Relaxed surfaces of LaSrPt6P2 (P4/nmm)

Miller indices refer to the conventional cell with roughly a = 5.8 Å, c = 10.9 Å. A slab's termination, or an adsorbate's site, needn't be the most stable one. Unless it was free, the lattice is the bulk crystal's, which may come from another functional.

A (101) slab (4 La, 8 P, 24 Pt and 4 Sr atoms), relaxed in RPBE:
40
Lattice="5.9137 0 0 0 12.4985 0 0 0 24.9133" pbc="T T F"
P 2.957 8.452 7.881
Pt 0 2.784 8.184
Sr 2.957 3.58 8.338
Pt 1.361 0.435 8.721
Pt 4.553 0.435 8.721
Pt 1.534 6.785 8.701
Pt 4.38 6.785 8.701
La 0 10.031 8.689
Pt 2.957 10.54 8.821
P 0 4.912 9.039
P 2.957 0.659 10.392
Pt 0 7.787 10.823
Pt 1.438 5.233 11.044
Pt 4.476 5.233 11.044
Sr 0 2.019 11.139
La 2.957 8.365 11.148
Pt 2.957 2.707 11.363
Pt 1.571 11.371 11.367
Pt 4.343 11.371 11.367
P 0 9.713 12.039
P 2.957 5.49 12.875
Pt 1.386 3.833 13.546
Pt 4.528 3.833 13.546
Pt 0 12.496 13.55
Sr 2.957 0.686 13.774
La 0 6.839 13.765
Pt 1.519 9.97 13.87
Pt 4.395 9.97 13.87
Pt 2.957 7.417 14.09
P 0 2.046 14.521
P 2.957 10.292 15.875
Pt 0 4.663 16.092
Pt 1.596 2.27 16.192
Pt 4.318 2.27 16.192
La 2.957 5.173 16.225
Pt 1.423 8.418 16.212
Pt 4.491 8.418 16.212
Sr 0 11.624 16.575
Pt 2.957 12.419 16.729
P 0 6.752 17.032

A (101) slab with O added as an adsorbate (4 La, 1 O, 8 P, 24 Pt and 4 Sr atoms), relaxed in RPBE with the first 22 atoms held:
41
Lattice="5.9137 0 0 0 12.4985 0 0 0 24.9133" pbc="T T F"
P 2.957 8.452 6.631
Pt 0 2.784 6.934
Sr 2.957 3.58 7.088
La 0 10.031 7.439
Pt 1.361 0.435 7.471
Pt 4.553 0.435 7.471
Pt 1.534 6.785 7.451
Pt 4.38 6.785 7.451
Pt 2.957 10.54 7.571
P 0 4.912 7.789
P 2.957 0.659 9.142
Pt 0 7.787 9.573
Pt 1.438 5.233 9.794
Pt 4.476 5.233 9.794
Sr 0 2.019 9.889
La 2.957 8.365 9.898
Pt 2.957 2.707 10.113
Pt 1.571 11.371 10.117
Pt 4.343 11.371 10.117
P 0 9.713 10.789
P 2.957 5.49 11.625
Pt 0 12.496 12.3
Pt 1.393 3.828 12.294
Pt 4.521 3.827 12.293
Sr 2.957 0.684 12.517
La 5.913 6.833 12.562
Pt 1.537 9.981 12.6
Pt 4.377 9.979 12.601
Pt 2.956 7.395 12.868
P 0 2.042 13.269
P 2.957 10.214 14.6
Pt 5.913 4.713 14.821
Pt 1.597 2.239 14.934
Pt 4.317 2.239 14.934
La 2.956 5.113 15.029
Pt 1.38 8.378 14.975
Pt 4.533 8.378 14.977
Sr 0 11.587 15.358
Pt 2.957 12.355 15.452
P 0.001 6.733 15.962
O 0.006 6.531 17.47

A (101) slab with O added as an adsorbate (4 La, 1 O, 8 P, 24 Pt and 4 Sr atoms), relaxed in RPBE with the first 22 atoms held:
41
Lattice="5.9137 0 0 0 12.4985 0 0 0 24.9133" pbc="T T F"
P 2.957 8.452 6.631
Pt 0 2.784 6.934
Sr 2.957 3.58 7.088
La 0 10.031 7.439
Pt 1.361 0.435 7.471
Pt 4.553 0.435 7.471
Pt 1.534 6.785 7.451
Pt 4.38 6.785 7.451
Pt 2.957 10.54 7.571
P 0 4.912 7.789
P 2.957 0.659 9.142
Pt 0 7.787 9.573
Pt 1.438 5.233 9.794
Pt 4.476 5.233 9.794
Sr 0 2.019 9.889
La 2.957 8.365 9.898
Pt 2.957 2.707 10.113
Pt 1.571 11.371 10.117
Pt 4.343 11.371 10.117
P 0 9.713 10.789
P 2.957 5.49 11.625
Pt 0 12.496 12.3
Pt 1.404 3.806 12.261
Pt 4.537 3.836 12.301
Sr 2.961 0.693 12.521
La 0.013 6.827 12.503
Pt 1.489 9.978 12.641
Pt 4.379 9.964 12.62
Pt 2.957 7.401 12.867
P 0.019 2.044 13.287
P 2.854 10.314 14.588
Pt 0.12 4.588 14.74
Pt 1.614 2.218 14.96
Pt 4.325 2.223 14.955
Pt 1.214 8.362 14.957
Pt 4.283 8.583 15.015
La 3.119 5.207 15.107
Sr 5.877 11.658 15.352
Pt 2.933 12.391 15.493
P 0.151 6.536 15.843
O 4.556 6.867 16.414

A (101) slab with CO added as an adsorbate (1 C, 4 La, 1 O, 8 P, 24 Pt and 4 Sr atoms), relaxed in RPBE with the first 22 atoms held:
42
Lattice="5.9137 0 0 0 12.4985 0 0 0 24.9133" pbc="T T F"
P 2.957 8.452 6.631
Pt 0 2.784 6.934
Sr 2.957 3.58 7.088
La 0 10.031 7.439
Pt 1.361 0.435 7.471
Pt 4.553 0.435 7.471
Pt 1.534 6.785 7.451
Pt 4.38 6.785 7.451
Pt 2.957 10.54 7.571
P 0 4.912 7.789
P 2.957 0.659 9.142
Pt 0 7.787 9.573
Pt 1.438 5.233 9.794
Pt 4.476 5.233 9.794
Sr 0 2.019 9.889
La 2.957 8.365 9.898
Pt 2.957 2.707 10.113
Pt 1.571 11.371 10.117
Pt 4.343 11.371 10.117
P 0 9.713 10.789
P 2.957 5.49 11.625
Pt 0 12.496 12.3
Pt 4.517 3.846 12.317
Pt 1.439 3.819 12.379
Sr 2.951 0.672 12.513
La 0.002 6.876 12.528
Pt 1.521 9.991 12.616
Pt 4.393 9.977 12.605
Pt 2.955 7.441 12.825
P 5.895 2.051 13.219
P 2.968 10.357 14.629
Pt 0.01 4.74 14.836
Pt 4.355 2.356 14.886
Pt 1.611 2.416 14.958
Pt 1.494 8.432 15.011
Pt 4.423 8.421 15.01
La 2.979 5.374 15.051
Sr 5.902 11.496 15.286
Pt 2.949 0.01 15.553
P 0.011 6.822 15.744
C 2.255 1.617 16.682
O 2.176 1.786 17.858

A (101) slab with CO added as an adsorbate (1 C, 4 La, 1 O, 8 P, 24 Pt and 4 Sr atoms), relaxed in RPBE with the first 22 atoms held:
42
Lattice="5.9137 0 0 0 12.4985 0 0 0 24.9133" pbc="T T F"
P 2.957 8.452 6.631
Pt 0 2.784 6.934
Sr 2.957 3.58 7.088
La 0 10.031 7.439
Pt 1.361 0.435 7.471
Pt 4.553 0.435 7.471
Pt 1.534 6.785 7.451
Pt 4.38 6.785 7.451
Pt 2.957 10.54 7.571
P 0 4.912 7.789
P 2.957 0.659 9.142
Pt 0 7.787 9.573
Pt 1.438 5.233 9.794
Pt 4.476 5.233 9.794
Sr 0 2.019 9.889
La 2.957 8.365 9.898
Pt 2.957 2.707 10.113
Pt 1.571 11.371 10.117
Pt 4.343 11.371 10.117
P 0 9.713 10.789
P 2.957 5.49 11.625
Pt 0 12.496 12.3
Pt 4.535 3.859 12.333
Sr 2.95 0.697 12.499
Pt 1.463 3.813 12.452
La 5.902 6.852 12.515
Pt 1.518 9.999 12.612
Pt 4.394 9.989 12.606
Pt 2.944 7.455 12.812
P 0.003 2.027 13.293
P 2.954 10.355 14.594
Pt 5.819 4.792 14.844
Pt 4.275 2.367 14.879
La 2.929 5.422 15.026
Pt 1.447 8.465 14.972
Pt 4.453 8.478 14.975
Pt 1.476 2.454 15.169
Sr 5.913 11.611 15.297
Pt 2.972 12.461 15.426
P 5.901 6.859 15.801
C 1.886 2.555 16.998
O 2.011 2.569 18.156
